Relaxed point defects in Na2SnTeO6 (P6322)

Each is one defect in a periodic cell, named by the atoms that it adds and removes. Nearby atoms may have rearranged, and its site needn't be the most stable one. Unless it was free, the lattice is the bulk crystal's, which may come from another functional.

One O vacancy (Na16O47Sn8Te8), relaxed in r2SCAN:
79
Lattice="-10.6855 0 0 5.3427 -9.2539 0 0 0 10.8142" pbc="T T T"
Na -0.003 -5.979 0.313
Na -8.034 -1.332 0.295
Na -2.71 -1.289 0.27
Na -5.381 -5.998 0.4
Na -0.111 -3.002 1.241
Na -2.682 -7.477 1.278
Na 2.633 -7.46 1.261
Na -5.317 -3.012 1.335
O -4.782 -7.545 2.238
O -9.536 -1.334 2.233
O -1.82 -0.153 2.228
O -7.099 -0.082 2.35
O 0.585 -7.399 2.362
O -6.972 -5.792 2.394
O -1.612 -5.781 2.416
O 0.911 -4.691 2.387
O -2.14 -2.854 2.406
O -7.315 -2.81 2.413
O -4.322 -1.204 2.399
O -4.474 -4.857 2.514
Sn -5.328 -9.212 3.154
Sn -0.036 -9.029 3.48
Te -0.032 -5.947 3.505
Sn -8.02 -4.439 3.509
Te -8.006 -1.371 3.467
Te -2.729 -1.36 3.471
Sn -2.751 -4.477 3.605
Te -5.44 -6.119 3.651
O -1.095 -1.069 4.497
O -9.049 -0.069 4.46
O -0.647 -7.41 4.622
O 1.532 -5.794 4.627
O -0.949 -4.68 4.644
O -8.68 -2.77 4.602
O -6.497 -1.103 4.645
O -3.606 -0.026 4.564
O -6.367 -4.688 4.704
O -3.298 -2.743 4.689
O -3.769 -5.788 4.783
Na -2.677 -7.578 5.696
Na -5.397 -2.869 5.713
Na -0.039 -2.817 5.679
Na 2.501 -7.489 5.782
Na -0.07 -5.899 6.677
Na -8.023 -1.358 6.682
Na -2.73 -1.352 6.695
Na -5.284 -5.812 6.765
O -3.605 -8.738 7.734
O 4.214 -7.646 7.708
O -0.651 -1.411 7.734
O 1.711 -8.753 7.76
O -1.105 -7.653 7.787
O -3.294 -6.019 7.807
O 1.997 -6.035 7.78
O -6.316 -4.111 7.805
O -0.982 -4.114 7.795
O -3.808 -3.054 7.818
O 1.539 -3.049 7.77
O -5.991 -1.416 7.794
Sn -5.35 -9.015 8.833
Sn -0.017 -9.029 8.901
Te -2.679 -7.479 8.899
Te 2.659 -7.482 8.876
Sn -8.048 -4.4 8.911
Sn -2.694 -4.397 8.95
Te -5.374 -2.858 8.935
Te -0.026 -2.846 8.886
O -1.755 -8.757 10.017
O 3.613 -8.756 9.963
O -4.267 -7.66 9.977
O 1.107 -7.681 10.019
O 3.292 -6.045 10.003
O 0.901 -4.12 10.021
O -6.946 -3.041 10.043
O -1.585 -3.01 10.033
O -4.74 -1.404 10.036
O 0.617 -1.389 9.971
O -2.053 -6.045 10.05
O -4.436 -4.129 10.068
